Relaxed structures: Al(001) on YOF(0001) (rhombohedral oxyfluoride structure)

The metal film is strained to fit the substrate, and the learned potential PET-MAD placed it. DFT then relaxed the substrate's upper half and the film's two nearest planes, with the rest of the film rigid.

The substrate's slab alone (28 F, 28 O and 28 Y atoms), relaxed in r2SCAN+rVV10:
84
Lattice="5.679 3.2788 0 -3.786 13.1151 0 0 0 31.0588" pbc="T T F"
F 1.892 3.277 5.5
F 5.678 3.278 5.5
F -0.001 6.556 5.5
F 3.785 6.556 5.5
F -1.894 9.835 5.5
F 1.892 9.835 5.5
F -0.001 13.114 5.5
Y 1.892 1.092 6.562
Y 0 4.37 6.562
Y 3.785 4.37 6.562
Y -1.893 7.649 6.562
Y 1.893 7.649 6.562
Y -0.001 10.928 6.562
Y 1.892 14.207 6.562
O -0.001 2.185 7.127
O 3.785 2.185 7.127
O 1.892 5.463 7.127
O -0.001 8.742 7.127
O 3.785 8.742 7.127
O -1.894 12.021 7.127
O 1.892 12.021 7.127
O 1.893 1.092 8.813
O 0 4.371 8.813
O 3.786 4.371 8.813
O -1.893 7.65 8.813
O 1.893 7.65 8.813
O 0 10.928 8.813
O 1.893 14.207 8.813
Y 0 2.185 9.375
Y 3.786 2.185 9.375
Y 1.893 5.464 9.375
Y 0 8.743 9.375
Y 3.786 8.743 9.375
Y -1.893 12.021 9.375
Y 1.893 12.021 9.375
F 0 0 10.426
F 1.893 3.279 10.426
F 0 6.558 10.426
F 3.786 6.558 10.426
F -1.893 9.836 10.426
F 1.893 9.836 10.426
F 0 13.115 10.426
F 0 2.186 11.783
F 3.786 2.186 11.783
F 1.893 5.465 11.783
F 0 8.743 11.783
F 3.786 8.743 11.783
F -1.893 12.022 11.783
F 1.893 12.022 11.783
Y 0 -0.001 12.832
Y 1.893 3.278 12.832
Y 0 6.557 12.832
Y 3.786 6.557 12.832
Y -1.893 9.836 12.832
Y 1.893 9.836 12.832
Y 0 13.114 12.832
O 1.892 1.092 13.394
O -0.001 4.371 13.394
O 3.786 4.371 13.394
O -1.893 7.65 13.394
O 1.893 7.65 13.394
O 0 10.929 13.394
O 1.893 14.207 13.394
O 1.892 3.278 15.077
O 5.678 3.278 15.077
O -0.001 6.556 15.077
O 3.785 6.556 15.077
O -1.894 9.835 15.077
O 1.892 9.835 15.077
O -0.001 13.114 15.077
Y 1.892 1.092 15.643
Y -0.001 4.371 15.643
Y 3.785 4.371 15.643
Y -1.894 7.649 15.643
Y 1.892 7.649 15.643
Y -0.001 10.928 15.643
Y 1.892 14.207 15.643
F -0.001 2.185 16.704
F 3.785 2.185 16.704
F 1.892 5.464 16.704
F -0.001 8.742 16.704
F 3.785 8.742 16.704
F -1.894 12.021 16.704
F 1.892 12.021 16.704

The strained film alone (44 Al atoms), relaxed in r2SCAN+rVV10:
44
Lattice="5.679 3.2788 0 -3.786 13.1151 0 0 0 31.0588" pbc="T T F"
Al 0.413 2.487 18.82
Al 4.371 3.381 18.82
Al 2.134 4.872 18.82
Al -0.103 6.362 18.82
Al 3.855 7.256 18.82
Al 1.618 8.746 18.82
Al -0.619 10.237 18.82
Al 3.339 11.131 18.82
Al -2.857 11.727 18.82
Al 1.102 12.621 18.82
Al -1.136 14.112 18.82
Al 0.672 0.55 20.876
Al 2.393 2.934 20.876
Al 0.156 4.425 20.876
Al 4.114 5.319 20.876
Al 1.877 6.809 20.876
Al -0.361 8.3 20.876
Al 3.598 9.194 20.876
Al -2.598 9.79 20.876
Al 1.36 10.684 20.876
Al -0.877 12.175 20.876
Al 0.844 14.559 20.876
Al 0.412 2.49 22.935
Al 4.37 3.384 22.935
Al 2.133 4.874 22.935
Al -0.105 6.365 22.935
Al 3.853 7.259 22.935
Al 1.616 8.749 22.935
Al -0.621 10.24 22.935
Al 3.337 11.134 22.935
Al -2.858 11.73 22.935
Al 1.1 12.624 22.935
Al -1.137 14.115 22.935
Al 0.67 0.552 24.93
Al 2.391 2.937 24.93
Al 0.154 4.427 24.93
Al 4.112 5.322 24.93
Al 1.874 6.812 24.93
Al -0.363 8.302 24.93
Al 3.595 9.196 24.93
Al -2.6 9.793 24.93
Al 1.358 10.687 24.93
Al -0.879 12.177 24.93
Al 0.842 14.562 24.93
